Relaxed surfaces of Zn2SnSiN4 (I-4)

Miller indices refer to the conventional cell with roughly a = 4.6 Å, c = 8.8 Å. A slab's termination, or an adsorbate's site, needn't be the most stable one. Unless it was free, the lattice is the bulk crystal's, which may come from another functional.

A (110) slab (16 N, 4 Si, 4 Sn and 8 Zn atoms), relaxed in r2SCAN with the first 16 atoms held:
32
Lattice="5.5219 0 0 -1.7085 5.2509 0 0 0 25.8331" pbc="T T F"
N 3.861 3.227 10.385
Zn 0 0 10.568
Sn 1.907 2.625 10.568
N 1.939 0.58 10.751
Si 2.761 0 12.19
N 4.421 0.573 12.177
Zn -0.854 2.625 12.19
N 1.021 3.495 12.203
N 1.955 0.602 13.63
Sn 0 0 13.813
Zn 1.907 2.625 13.813
N 3.846 3.206 13.996
Zn 2.761 0 15.435
N 4.636 0.87 15.448
Si -0.854 2.625 15.435
N 0.805 3.199 15.422
N 2.024 0.634 7.081
Sn -1.501 5.225 7.424
Zn 2.06 2.485 7.486
N 3.825 3.242 7.53
N 4.611 0.88 8.911
Si -0.86 2.646 8.919
N 0.806 3.21 8.912
Zn 1.067 5.246 8.893
N 3.857 3.245 16.862
Sn 1.931 2.619 17.076
Zn 3.779 5.238 17.171
N 1.868 0.592 17.263
Si 1.253 5.152 18.394
Zn -0.674 2.483 18.525
N 4.379 0.651 18.748
N 0.983 3.513 18.671

A (110) slab (32 N, 8 Si, 8 Sn and 16 Zn atoms), relaxed in r2SCAN:
64
Lattice="6.4896 0 0 0 8.9359 0 0 0 27.2591" pbc="T T F"
Sn 0.071 4.619 6.905
N 1.508 7.488 7.171
N 5.078 3.415 7.447
Zn 0.546 0.036 7.474
N 6.384 1.262 8.741
Si 4.904 2.289 8.697
N 0.159 5.702 8.749
Si 1.644 6.699 8.697
N 3.48 1.327 8.769
N 3.074 5.728 8.759
Zn 1.749 2.067 9.009
Zn 4.847 6.479 8.972
Zn 3.266 0.016 10.246
N 4.908 3.237 10.209
N 1.645 7.727 10.17
Sn 3.249 4.457 10.33
Zn 0.003 4.471 10.365
Sn -0.001 8.916 10.424
N 1.601 3.266 10.616
N 4.847 7.716 10.59
N 0.178 1.238 12.031
N 3.059 1.227 11.976
Si 1.625 2.238 12.042
Zn 4.858 2.24 12.002
N 3.435 5.676 12.007
N 6.313 5.702 11.995
Zn 1.645 6.698 11.966
Si 4.861 6.693 12.027
N 1.636 3.235 13.479
N 4.875 7.707 13.456
Sn 3.24 0.006 13.619
Sn 0.005 4.474 13.64
Zn 3.248 4.464 13.613
Zn 6.486 8.932 13.646
N 4.859 3.239 13.803
N 1.609 7.703 13.78
Si 4.873 2.225 15.232
N 3.067 5.705 15.228
Si 1.62 6.706 15.217
N 3.422 1.234 15.264
N 6.299 1.208 15.252
Zn 1.599 2.23 15.293
N 0.186 5.695 15.283
Zn 4.877 6.708 15.257
N 1.644 7.734 16.643
N 4.887 3.248 16.669
Sn 3.245 4.448 16.835
Zn 3.241 0.003 16.894
Sn 6.485 8.925 16.929
Zn 6.468 4.484 17.014
N 1.6 3.259 17.089
N 4.826 7.705 17.05
Zn 4.887 2.011 18.287
Zn 1.496 6.535 18.25
N 3.086 1.234 18.51
N 0.171 1.26 18.5
N 3.35 5.73 18.518
N 6.254 5.795 18.49
Si 1.601 2.231 18.562
Si 4.83 6.757 18.562
Zn 2.699 4.503 19.785
N 4.656 7.883 19.812
N 1.737 3.02 20.088
Sn 3.173 0.151 20.354

A (102) slab (28 N, 7 Si, 7 Sn and 14 Zn atoms), relaxed in r2SCAN with the first 24 atoms held:
56
Lattice="4.5888 0 0 0 12.8093 0 0 0 24.2236" pbc="T T F"
N 1.268 4.655 10.341
Zn 0 3.031 10.518
Zn 0 6.234 10.518
N 1.008 7.999 10.513
Si 0 9.436 10.518
N 1.027 10.86 10.535
Sn 0 12.638 10.518
N 1.286 1.422 10.681
N 3.562 9.415 11.942
Si 2.294 1.388 12.118
N 3.321 2.812 12.135
Sn 2.294 4.59 12.118
Zn 2.294 7.792 12.118
Zn 2.294 10.994 12.118
N 3.303 12.759 12.114
N 3.58 6.182 12.282
N 1.268 1.367 13.542
Zn 0 2.946 13.719
N 1.008 4.711 13.715
Si 0 6.148 13.719
N 1.027 7.572 13.736
Sn 0 9.351 13.719
Zn 0 12.553 13.719
N 1.286 10.943 13.882
N 1.143 7.938 7.138
N 0.995 1.352 7.251
N 1.059 11.316 7.266
Zn 0.269 9.593 7.439
Sn 0.139 3.123 7.475
N 1.31 4.715 7.455
Zn 0.186 6.356 7.524
Si 0.242 12.684 7.582
N 3.537 12.75 8.72
Sn 2.273 7.915 8.82
Zn 2.33 11.048 8.814
Zn 2.304 1.489 8.9
N 3.275 3.233 8.898
Si 2.288 4.704 8.897
N 3.309 6.101 8.909
N 3.577 9.495 9.073
N 3.54 6.132 15.152
Sn 2.297 1.236 15.35
Zn 2.297 4.572 15.319
N 3.343 12.325 15.329
Zn 2.276 7.745 15.384
N 3.318 9.461 15.354
Si 2.28 10.893 15.391
N 3.462 2.937 15.479
Si 0.182 2.907 16.561
Zn 0.184 12.39 16.714
N 0.886 1.43 16.826
Sn 0.152 6.142 16.84
Zn 0.269 9.366 16.788
N 1.351 10.931 16.799
N 0.985 4.307 16.959
N 1.229 7.731 17.173

A (112) slab (16 N, 4 Si, 4 Sn and 8 Zn atoms), relaxed in r2SCAN with the first 16 atoms held:
32
Lattice="5.5219 0 0 0 6.4896 0 0 0 23.0263" pbc="T T F"
Sn 3.615 0 9.765
Si 0.854 1.622 9.765
Zn 3.615 3.245 9.765
Zn 0.854 4.867 9.765
N 4.717 1.635 10.339
N 1.676 3.062 10.346
N 1.66 0.183 10.367
N 4.501 4.854 10.635
Zn 1.708 0 12.391
Zn 4.469 1.622 12.391
Sn 1.708 3.245 12.391
Si 4.469 4.867 12.391
N 5.276 3.428 12.993
N 2.81 4.88 12.964
N 5.291 6.306 12.971
N 2.594 1.609 13.261
Sn 0.09 3.089 6.58
Zn 2.735 1.635 7.432
Si 2.779 4.81 7.382
Zn 0.081 6.407 7.43
N 3.65 3.379 7.52
N 1.11 4.783 7.529
N 3.612 6.301 7.535
N 0.852 1.611 7.983
Si 2.519 1.587 15.035
Sn 5.279 6.469 15.118
Zn 5.245 3.2 15.248
N 0.857 1.635 15.441
N 3.334 3.036 15.498
Zn 2.566 4.812 15.473
N 3.302 0.141 15.569
N 0.661 4.782 15.718

A (101) slab (12 N, 3 Si, 3 Sn and 6 Zn atoms), relaxed in r2SCAN with the first 8 atoms held:
24
Lattice="4.5888 0 0 -2.2944 5.0226 0 0 0 25.8416" pbc="T T F"
Zn 0 4.914 11.222
N 1.286 3.44 11.89
Sn 0 1.878 12.243
N 1.027 0.198 12.826
Si 2.294 3.866 13.263
N 3.303 2.502 13.717
Zn 2.294 0.83 14.284
N 1.268 4.3 14.62
Zn 2.492 1.954 7.652
N 3.586 0.416 7.842
Sn -0.145 3.931 7.953
N 0.962 2.305 8.758
Si -0.011 0.874 9.196
N -1.254 4.588 9.657
Zn 2.283 2.967 10.218
N 3.551 1.377 10.546
Zn -0.011 2.829 15.276
N 1.236 1.359 15.93
Sn 2.282 4.812 16.372
N -1.292 3.103 16.919
Si 2.25 1.728 17.341
N 3.162 0.324 17.717
Zn 0.16 3.609 18.193
N 1.165 2.112 18.61

A (213) slab (56 N, 14 Si, 14 Sn and 28 Zn atoms), relaxed in r2SCAN with the first 44 atoms held:
112
Lattice="10.2609 0 0 -2.0522 10.8514 0 0 0 26.1997" pbc="T T F"
Sn 5.13 2.911 10.942
Sn 4.104 8.336 10.942
Si 7.183 0.489 11.365
N 3.521 1.705 11.356
Si 6.157 5.915 11.365
N 2.495 7.13 11.356
N 4.787 4.835 11.571
N 3.761 10.261 11.571
Zn 8.209 3.493 11.787
Zn 7.183 8.919 11.787
N 6.74 2.094 11.922
N 5.714 7.52 11.922
Zn 0 1.071 12.21
Zn -1.026 6.497 12.21
N 7.526 5.338 12.3
N 6.5 10.763 12.3
Sn 1.026 4.075 12.632
Sn 0 9.501 12.632
N 9.677 2.869 13.046
N 8.651 8.295 13.046
Si 3.078 1.653 13.055
Si 2.052 7.079 13.055
N 1.709 0.574 13.261
N 0.683 6 13.261
Zn 4.104 4.657 13.477
Zn 3.078 10.083 13.477
N 2.636 3.259 13.612
N 1.61 8.684 13.612
Zn 6.157 2.235 13.9
Zn 5.13 7.661 13.9
N 4.448 1.076 13.99
N 3.422 6.502 13.99
Sn 7.183 5.239 14.322
Sn 6.157 10.665 14.322
Si 9.235 2.818 14.745
N 5.573 4.033 14.736
Si 8.209 8.243 14.745
N 4.547 9.459 14.736
N 7.865 1.738 14.951
N 6.839 7.164 14.951
Zn 1.026 0.396 15.167
Zn 0 5.822 15.167
N 8.792 4.423 15.302
N 7.766 9.849 15.302
Sn 2.243 5.892 6.94
Sn 2.917 0.609 7.033
N -0.71 5.036 7.212
Zn 0.042 8.55 7.616
N 0.234 4.955 7.911
N 1.805 7.782 7.963
N -0.593 10.271 7.988
N 2.82 2.4 8.182
Si 3.999 3.515 8.328
Si 2.961 8.971 8.268
N 3.644 5.171 8.418
N 2.576 10.583 8.383
Zn 6.006 1.049 8.67
Zn 5.02 6.487 8.687
Sn 9.308 1.691 8.794
N 5.578 3.022 8.831
N 4.495 8.406 8.82
Sn 8.274 7.188 8.915
Zn 7.227 4.189 9.1
Zn 6.159 9.642 9.169
N 6.621 6.004 9.646
Si -1.054 10.217 9.64
N 7.601 0.573 9.664
Si -0.072 4.726 9.833
N 8.915 3.594 9.856
N 7.87 9.05 9.853
Zn 1.977 2.23 10.026
N 0.502 0.926 10.214
N -0.492 6.341 10.209
Zn 0.957 7.684 10.184
Zn 1.969 10.76 10.521
N 1.383 4.159 10.563
Zn 3.021 5.332 10.557
N 0.337 9.563 10.578
Zn 2 3.351 15.571
Zn 0.981 8.828 15.62
N 0.339 2.232 15.681
N -0.673 7.671 15.675
Sn 4.11 0.963 15.991
Sn 3.135 6.41 16.074
N 1.535 5.14 16.377
Si 4.162 9.38 16.44
N 0.451 10.64 16.439
Si 5.185 4.037 16.465
N 3.793 2.929 16.62
N 2.746 8.341 16.647
N 5.774 0.176 16.94
Zn 7.207 1.657 16.949
N 4.731 5.605 16.942
Zn 6.087 7.046 17.054
N 6.522 3.41 17.301
N 5.471 8.855 17.362
Zn 8.059 4.522 17.599
Zn 7.061 9.917 17.609
Sn -0.06 2.094 17.785
Si 0.651 5.253 17.837
Sn -1.12 7.646 17.778
N 7.629 6.359 17.923
N 8.613 0.898 17.974
Zn 2.928 2.515 18.216
Si -0.021 10.584 18.218
N -0.354 4.035 18.306
N -1.403 9.566 18.305
Zn 1.761 8.258 18.424
N 0.6 6.754 18.533
Zn 2.894 10.715 18.609
N 1.611 1.355 18.711
N 1.317 9.986 19.145

A (123) slab (56 N, 14 Si, 14 Sn and 28 Zn atoms), relaxed in r2SCAN with the first 44 atoms held:
112
Lattice="10.2609 0 0 2.0522 10.8514 0 0 0 26.2202" pbc="T T F"
N 9.793 3.15 10.925
N 10.819 8.576 10.925
Sn 1.026 1.746 11.053
Sn 2.052 7.172 11.053
N 7.874 0.418 11.29
N 8.9 5.844 11.29
N 6.624 3.53 11.477
Si 10.261 4.75 11.476
N 7.65 8.956 11.477
Si 11.287 10.176 11.476
Zn 8.209 2.329 11.898
Zn 9.235 7.754 11.898
N 4.439 1.052 12.21
N 5.466 6.478 12.21
Zn 7.183 5.333 12.32
Zn 8.209 10.758 12.32
N 3.637 4.314 12.615
N 4.663 9.74 12.615
Sn 5.13 2.911 12.743
Sn 6.157 8.336 12.743
N 1.717 1.583 12.98
N 2.743 7.008 12.98
Si 3.078 0.489 13.165
N 10.728 4.694 13.167
Si 4.104 5.915 13.165
N 11.754 10.12 13.167
Zn 2.052 3.493 13.588
Zn 3.078 8.919 13.588
N 8.544 2.216 13.9
N 9.57 7.642 13.9
Zn 10.261 1.071 14.01
Zn 11.287 6.497 14.01
N 6.715 0.053 14.305
N 7.741 5.478 14.305
Sn 9.235 4.075 14.433
Sn 10.261 9.501 14.433
N 5.821 2.747 14.67
N 6.848 8.173 14.67
N 3.546 0.433 14.857
Si 7.183 1.653 14.855
N 4.572 5.859 14.857
Si 8.209 7.079 14.855
Zn 6.157 4.657 15.278
Zn 7.183 10.083 15.278
N 4.424 8.343 7.08
N 1.615 0.827 7.494
Sn 3.859 4.412 7.636
N 2.769 6.133 7.687
Zn 5.896 7.45 7.736
Sn 4.914 10.194 7.759
N 0.67 3.494 7.907
Si 3.084 7.744 8.115
N 1.787 8.85 8.056
N 8.806 1.163 8.198
Si 1.773 2.332 8.246
Zn 1.053 5.354 8.304
N 9.883 6.605 8.262
Zn 9.092 3.048 8.424
Zn 12.213 10.728 8.37
Zn 10.243 8.452 8.697
N 7.504 4.132 8.785
N 8.591 9.547 8.826
Sn 7.196 0.578 9.269
N 5.726 1.961 9.3
Sn 8.323 5.902 9.292
N 6.826 7.35 9.327
N 4.792 4.628 9.544
N 5.858 10.071 9.577
Si 6.183 3.55 9.734
N 2.562 2.328 9.795
N 3.614 7.767 9.838
Si 7.28 9.015 9.761
Zn 4.174 1.152 10.132
Zn 5.131 6.471 10.203
N 2.427 10.714 10.535
Zn 3.077 4.19 10.58
N 1.394 5.299 10.571
Zn 4.101 9.568 10.63
N 3.409 8.782 15.614
Zn 4.15 2.201 15.664
Zn 5.157 7.622 15.666
N 2.384 3.355 15.763
N 0.539 1.218 15.854
Sn 4.055 10.661 16.034
Sn 3.045 5.264 16.148
N 1.588 6.691 16.089
N 10.957 9.42 16.435
N 9.924 3.924 16.473
N 7.61 1.564 16.566
Si 0.953 2.741 16.55
N 8.639 7.006 16.569
Zn 10.215 5.879 16.713
Si 2.051 8.305 16.681
Zn 9.264 0.535 16.984
Zn 8.137 3.36 17.131
Zn 9.206 8.82 17.111
N 6.652 4.585 17.426
N 7.666 10.014 17.403
N 4.758 2.412 17.777
N 5.788 7.791 17.762
Si 6.159 9.419 17.827
Si 5.116 4.06 17.862
N 3.914 5.198 18.03
N 4.926 10.557 18.005
N 1.183 2.044 18.227
Sn 6.412 1.022 18.274
Zn 3.092 1.68 18.348
Sn 7.428 6.449 18.283
N 2.511 8.325 18.327
Zn 4.001 7.135 18.384
N 0.322 1.077 18.547
Zn 3.002 10.089 18.795

A (123) slab (56 N, 14 Si, 14 Sn and 28 Zn atoms), relaxed in r2SCAN with the first 44 atoms held:
112
Lattice="10.2609 0 0 2.0522 10.8514 0 0 0 26.2202" pbc="T T F"
N 9.793 3.15 10.925
N 10.819 8.576 10.925
Sn 1.026 1.746 11.053
Sn 2.052 7.172 11.053
N 7.874 0.418 11.29
N 8.9 5.844 11.29
N 6.624 3.53 11.477
Si 10.261 4.75 11.476
N 7.65 8.956 11.477
Si 11.287 10.176 11.476
Zn 8.209 2.329 11.898
Zn 9.235 7.754 11.898
N 4.439 1.052 12.21
N 5.466 6.478 12.21
Zn 7.183 5.333 12.32
Zn 8.209 10.758 12.32
N 3.637 4.314 12.615
N 4.663 9.74 12.615
Sn 5.13 2.911 12.743
Sn 6.157 8.336 12.743
N 1.717 1.583 12.98
N 2.743 7.008 12.98
Si 3.078 0.489 13.165
N 10.728 4.694 13.167
Si 4.104 5.915 13.165
N 11.754 10.12 13.167
Zn 2.052 3.493 13.588
Zn 3.078 8.919 13.588
N 8.544 2.216 13.9
N 9.57 7.642 13.9
Zn 10.261 1.071 14.01
Zn 11.287 6.497 14.01
N 6.715 0.053 14.305
N 7.741 5.478 14.305
Sn 9.235 4.075 14.433
Sn 10.261 9.501 14.433
N 5.821 2.747 14.67
N 6.848 8.173 14.67
N 3.546 0.433 14.857
Si 7.183 1.653 14.855
N 4.572 5.859 14.857
Si 8.209 7.079 14.855
Zn 6.157 4.657 15.278
Zn 7.183 10.083 15.278
N 4.426 8.348 7.076
N 1.626 0.836 7.49
Sn 3.866 4.417 7.631
N 2.776 6.136 7.686
Zn 5.895 7.45 7.733
Sn 4.917 10.196 7.758
N 0.682 3.501 7.922
Si 3.085 7.748 8.113
N 1.792 8.856 8.057
Si 1.787 2.336 8.247
N 8.823 1.174 8.255
Zn 1.054 5.367 8.294
N 9.883 6.615 8.272
Zn 12.227 10.73 8.358
Zn 9.122 3.049 8.527
Zn 10.246 8.462 8.71
N 7.508 4.134 8.799
N 8.585 9.551 8.825
Sn 7.187 0.578 9.268
N 5.722 1.966 9.302
Sn 8.319 5.908 9.291
N 6.822 7.353 9.327
N 4.792 4.631 9.543
N 5.855 10.073 9.579
Si 6.183 3.554 9.737
N 2.564 2.329 9.8
N 3.613 7.768 9.837
Si 7.277 9.016 9.762
Zn 4.175 1.152 10.137
Zn 5.13 6.473 10.204
N 2.429 10.716 10.542
Zn 3.079 4.193 10.579
N 1.393 5.297 10.572
Zn 4.1 9.569 10.631
N 3.409 8.783 15.612
Zn 4.149 2.201 15.664
Zn 5.157 7.622 15.666
N 2.384 3.356 15.762
N 0.539 1.219 15.852
Sn 4.055 10.662 16.036
Sn 3.046 5.264 16.149
N 1.588 6.691 16.088
N 10.957 9.42 16.434
N 9.925 3.924 16.471
N 7.61 1.564 16.565
Si 0.954 2.74 16.551
N 8.639 7.006 16.568
Zn 10.215 5.879 16.713
Si 2.051 8.305 16.68
Zn 9.265 0.535 16.987
Zn 8.138 3.359 17.131
Zn 9.208 8.819 17.111
N 6.652 4.584 17.424
N 7.667 10.012 17.402
N 4.757 2.412 17.777
N 5.788 7.79 17.761
Si 6.159 9.418 17.826
Si 5.116 4.06 17.861
N 3.915 5.199 18.03
N 4.927 10.557 18.004
N 1.182 2.048 18.227
Sn 6.411 1.022 18.271
Zn 3.089 1.681 18.348
Sn 7.427 6.449 18.282
N 2.512 8.326 18.325
Zn 4.001 7.136 18.383
N 0.319 1.078 18.547
Zn 2.998 10.092 18.794
